Relaxed crystal structures

Sm2Mo2C3 (C2/m), relaxed in r2SCAN:
{"group": "C2/m", "cell": {"a": 11.314, "b": 3.463, "c": 5.819, "beta": 106.1}, "sites": [["Sm", "4i", 0.3901, 0, 0.676], ["Mo", "4i", 0.1531, 0, 0.8841], ["C", "2a", 0, 0, 0], ["C", "4i", 0.2771, 0, 0.233]]}

SmMo2Si2C (P4/mmm), relaxed in r2SCAN:
{"group": "P4/mmm", "cell": {"a": 4.21, "c": 5.364}, "sites": [["Sm", "1a", 0, 0, 0], ["Mo", "2e", 0, 0.5, 0.5], ["Si", "2h", 0.5, 0.5, 0.221], ["C", "1b", 0, 0, 0.5]]}

SmMo2Al4 (I4/mmm), relaxed in r2SCAN:
{"group": "I4/mmm", "cell": {"a": 6.763, "c": 5.353}, "sites": [["Sm", "2a", 0, 0, 0], ["Mo", "4d", 0, 0.5, 0.25], ["Al", "8h", 0.3063, 0.3063, 0]]}

LuMo2Al4 (I4/mmm), relaxed in r2SCAN:
{"group": "I4/mmm", "cell": {"a": 6.666, "c": 5.308}, "sites": [["Lu", "2a", 0, 0, 0], ["Mo", "4d", 0, 0.5, 0.25], ["Al", "8h", 0.306, 0.306, 0]]}

Sm2Mo2O7 (Fd-3m), relaxed in r2SCAN:
{"group": "Fd-3m", "origin": 2, "cell": {"a": 10.404}, "sites": [["Sm", "16d", 0.5, 0.5, 0.5], ["Mo", "16c", 0, 0, 0], ["O", "48f", 0.3333, 0.125, 0.125], ["O", "8b", 0.375, 0.375, 0.375]]}

Sm6Mo5Te28 (Cm), relaxed in r2SCAN:
{"group": "Cm", "cell": {"a": 6.155, "b": 18.294, "c": 21.089, "beta": 90}, "sites": [["Sm", "2a", 0, 0, 0.102], ["Sm", "4b", 0, 0.3333, 0.1021], ["Sm", "2a", 0.4999, 0, 0.9011], ["Sm", "4b", 0.5, 0.3333, 0.9012], ["Te", "2a", 0.5, 0, 0.0569], ["Te", "4b", 0.5, 0.3333, 0.0569], ["Te", "2a", -0.0001, 0, 0.9463], ["Te", "4b", 0, 0.3333, 0.9464], ["Te", "4b", 0.2502, 0.0833, 0.2243], ["Te", "4b", 0.7499, 0.0833, 0.2245], ["Te", "4b", 0.2501, 0.25, 0.2245], ["Te", "4b", 0.2502, 0.0833, 0.7789], ["Te", "4b", 0.7498, 0.0834, 0.7787], ["Te", "4b", 0.25, 0.25, 0.7788], ["Mo", "2a", 0.1703, 0, 0.5017], ["Mo", "4b", 0.1699, 0.2003, 0.5017], ["Mo", "4b", 0.1691, 0.4002, 0.5017], ["Te", "2a", 0.5051, 0, 0.4173], ["Te", "4b", 0.5051, 0.1997, 0.4175], ["Te", "4b", 0.505, 0.3999, 0.4177], ["Te", "2a", 0.5052, 0, 0.5861], ["Te", "4b", 0.5051, 0.1998, 0.5859], ["Te", "4b", 0.5051, 0.3998, 0.5857]]}

SmMoTe5 (P-1), relaxed in r2SCAN:
{"group": "P-1", "cell": {"a": 6.283, "b": 6.464, "c": 21.004, "alpha": 94.41, "beta": 95.94, "gamma": 90}, "sites": [["Sm", "2i", 0.7843, 0.0246, 0.0987], ["Sm", "2i", 0.2842, 0.5246, 0.0987], ["Te", "2i", 0.2694, 0.014, 0.0559], ["Te", "2i", 0.7694, 0.514, 0.0559], ["Te", "2i", 0.0762, 0.3048, 0.2197], ["Te", "2i", 0.0762, 0.8048, 0.2197], ["Te", "2i", 0.5758, 0.3049, 0.2199], ["Te", "2i", 0.5758, 0.8049, 0.2199], ["Mo", "2i", 0.1848, 0.126, 0.504], ["Mo", "2i", 0.1848, 0.626, 0.504], ["Te", "2i", 0.1083, 0.4002, 0.601], ["Te", "2i", 0.1084, 0.9002, 0.601], ["Te", "2i", 0.5923, 0.1438, 0.575], ["Te", "2i", 0.5924, 0.6437, 0.575]]}

Sm6MoTe2 (P-62m), relaxed in r2SCAN:
{"group": "P-62m", "cell": {"a": 8.491, "c": 4.185}, "sites": [["Sm", "3f", 0.2387, 0, 0], ["Sm", "3g", 0.6001, 0, 0.5], ["Mo", "1b", 0, 0, 0.5], ["Te", "2c", "1/3", "2/3", 0]]}

Sm3Lu3MoTe2 (P-62m), relaxed in r2SCAN:
{"group": "P-62m", "cell": {"a": 8.211, "c": 4.286}, "sites": [["Lu", "3f", 0.229, 0, 0], ["Sm", "3g", 0.6054, 0, 0.5], ["Mo", "1b", 0, 0, 0.5], ["Te", "2c", "1/3", "2/3", 0]]}

Sm3Lu3MoTe2 (P-62m), relaxed in PBEsol:
{"group": "P-62m", "cell": {"a": 8.111, "c": 4.164}, "sites": [["Lu", "3f", 0.2327, 0, 0], ["Sm", "3g", 0.6036, 0, 0.5], ["Mo", "1b", 0, 0, 0.5], ["Te", "2c", "1/3", "2/3", 0]]}

Sm3Y3MoTe2 (P-62m), relaxed in r2SCAN:
{"group": "P-62m", "cell": {"a": 8.366, "c": 4.247}, "sites": [["Y", "3f", 0.2369, 0, 0], ["Sm", "3g", 0.6036, 0, 0.5], ["Mo", "1b", 0, 0, 0.5], ["Te", "2c", "1/3", "2/3", 0]]}

Sm3Lu3MoTe2 (Pnma), relaxed in r2SCAN:
{"group": "Pnma", "cell": {"a": 24.796, "b": 4.125, "c": 9.714}, "sites": [["Lu", "4c", 0.2885, 0.25, 0.0591], ["Lu", "4c", 0.6229, 0.25, 0.0841], ["Lu", "4c", 0.9566, 0.25, 0.0552], ["Sm", "4c", 0.33, 0.25, 0.6603], ["Sm", "4c", 0.6511, 0.25, 0.663], ["Sm", "4c", 0.9818, 0.25, 0.6947], ["Mo", "4c", 0.0812, 0.25, 0.1283], ["Te", "4c", 0.4146, 0.25, 0.1359], ["Te", "4c", 0.7501, 0.25, 0.1471]]}

Sm3Lu3MoTe2 (Amm2), relaxed in r2SCAN:
{"group": "Amm2", "cell": {"a": 4.252, "b": 14.358, "c": 8.199}, "sites": [["Sm", "2a", 0, 0, 0.243], ["Lu", "4d", 0, 0.1162, 0.8871], ["Lu", "2b", 0.5, 0, 0.6274], ["Sm", "4e", 0.5, 0.3014, 0.7106], ["Mo", "2b", 0.5, 0, -0.0037], ["Te", "4d", 0, 0.3308, 0.0132]]}
